Relaxed structures from a DFT study of gaseous Ti(OMe)4(OH2); name: aquatetramethoxotitanium

They can include metastable forms and fragments. An ion may have rearranged or come apart. Learned potentials proposed many of the starting structures.

The neutral form of Ti(OMe)4(OH2) (4 C, 14 H, 5 O and 1 Ti atoms, singlet), relaxed in ωB97X-D3(BJ):
24
pbc="F F F"
Ti 0.012 -0.202 0.084
C 1.57 0.849 2.494
O 0.884 0.82 1.272
H 1.047 1.509 3.208
H 1.635 -0.162 2.93
H 2.593 1.238 2.346
C -2.939 -0.454 0.213
O -1.639 -0.85 0.58
H -3.443 0.045 1.059
H -2.919 0.242 -0.644
H -3.537 -1.338 -0.071
C -0.262 2.411 -1.303
O -0.432 1.024 -1.145
H 0.292 2.62 -2.235
H -1.245 2.908 -1.365
H 0.299 2.833 -0.451
C 1.44 -1.33 -2.255
O 1.009 -1.384 -0.916
H 1.221 -2.288 -2.761
H 0.932 -0.52 -2.808
H 2.53 -1.158 -2.302
O 0.497 -2.007 1.583
H -0.436 -2.272 1.617
H 0.891 -2.533 0.87

The cation of Ti(OMe)4(OH2) (4 C, 14 H, 5 O and 1 Ti atoms, charge +1, doublet), relaxed in ωB97X-D3(BJ):
24
pbc="F F F"
Ti -0.106 -0.326 0.301
C 1.393 1.449 2.305
O 1.081 0.616 1.201
H 0.767 2.355 2.29
H 1.212 0.901 3.243
H 2.454 1.735 2.254
C -3.122 0.369 0.072
O -1.812 0.039 0.499
H -3.078 0.877 -0.905
H -3.726 -0.547 -0.024
H -3.588 1.038 0.811
C 1.04 1.761 -1.711
O -0.066 1.031 -1.343
H 1.142 1.757 -2.812
H 0.784 2.818 -1.455
H 1.958 1.473 -1.175
C 0.993 -2.228 -1.967
O 0.542 -1.495 -0.848
H 0.589 -1.785 -2.892
H 2.093 -2.219 -2.004
H 0.64 -3.268 -1.891
O -0.295 -1.776 1.89
H -1.179 -2.028 2.191
H 0.284 -2.547 1.97

The anion of Ti(OMe)4(OH2) (4 C, 14 H, 5 O and 1 Ti atoms, charge -1, doublet), relaxed in ωB97X-D3(BJ):
24
pbc="F F F"
Ti -0.124 -0.559 -0.232
C 1.849 -1.894 1.546
O 1.541 -1.374 0.29
H 2.243 -2.929 1.469
H 2.626 -1.288 2.059
H 0.964 -1.928 2.216
C 0.321 2.098 0.959
O 0.242 1.339 -0.211
H 1.369 2.207 1.31
H -0.077 3.123 0.796
H -0.259 1.65 1.794
C -2.677 0.024 1.085
O -1.514 -0.739 1.074
H -3.033 0.201 2.123
H -3.506 -0.477 0.54
H -2.542 1.025 0.617
C -1.066 -0.462 -3.047
O -0.794 -1.191 -1.895
H -0.806 0.613 -2.943
H -0.495 -0.851 -3.917
H -2.143 -0.514 -3.319
O 2.988 0.779 -0.93
H 2.124 1.228 -0.857
H 2.769 -0.082 -0.526

The neutral form of Ti(OMe)3(OH2) (3 C, 11 H, 4 O and 1 Ti atoms, doublet), relaxed in ωB97X-D3(BJ):
19
pbc="F F F"
Ti 0.272 -0.441 0.182
C 2.237 -0.42 -2.326
O 1.348 -0.604 -1.269
H 2.719 -1.376 -2.601
H 3.033 0.298 -2.058
H 1.712 -0.034 -3.219
C 0.555 1.34 2.761
O 0.738 0.567 1.613
H 1.148 2.27 2.701
H 0.879 0.786 3.66
H -0.508 1.616 2.891
C -2.373 0.764 -0.613
O -1.607 -0.328 -0.187
H -3.232 0.932 0.063
H -1.78 1.7 -0.635
H -2.773 0.599 -1.632
O -0.594 -2.44 0.531
H -1.445 -2.068 0.189
H -0.328 -3.161 -0.052

The cation of Ti(OMe)3(OH2) (3 C, 11 H, 4 O and 1 Ti atoms, charge +1, singlet), relaxed in ωB97X-D3(BJ):
19
pbc="F F F"
Ti -0.007 -0.461 0.155
C 1.708 -0.117 -2.414
O 0.798 -0.473 -1.383
H 2.527 0.488 -1.996
H 1.174 0.457 -3.185
H 2.116 -1.036 -2.859
C 1.101 1.485 2.304
O 0.84 0.438 1.379
H 0.157 1.967 2.6
H 1.768 2.223 1.835
H 1.594 1.06 3.191
C -2.872 0.472 -0.584
O -1.686 -0.035 0.01
H -3.711 -0.185 -0.313
H -3.063 1.485 -0.199
H -2.761 0.502 -1.678
O 0.076 -2.408 0.907
H 0.544 -2.655 1.718
H -0.304 -3.207 0.513

The anion of Ti(OMe)3(OH2) (3 C, 11 H, 4 O and 1 Ti atoms, charge -1, singlet), relaxed in ωB97X-D3(BJ):
19
pbc="F F F"
Ti 0.043 0.105 0.13
C 2.603 -0.898 -1.311
O 1.252 -0.758 -1.041
H 2.949 -1.938 -1.128
H 3.231 -0.232 -0.684
H 2.832 -0.657 -2.371
C 0.944 2.103 2.484
O 0.557 1.242 1.483
H 1.984 2.465 2.337
H 0.906 1.618 3.482
H 0.292 3.001 2.53
C -3.058 -0.105 0.123
O -1.75 -0.347 -0.261
H -3.552 -1.028 0.494
H -3.128 0.649 0.935
H -3.667 0.276 -0.725
O -0.927 -2.092 -2.466
H -1.47 -1.603 -1.821
H -0.04 -1.799 -2.19
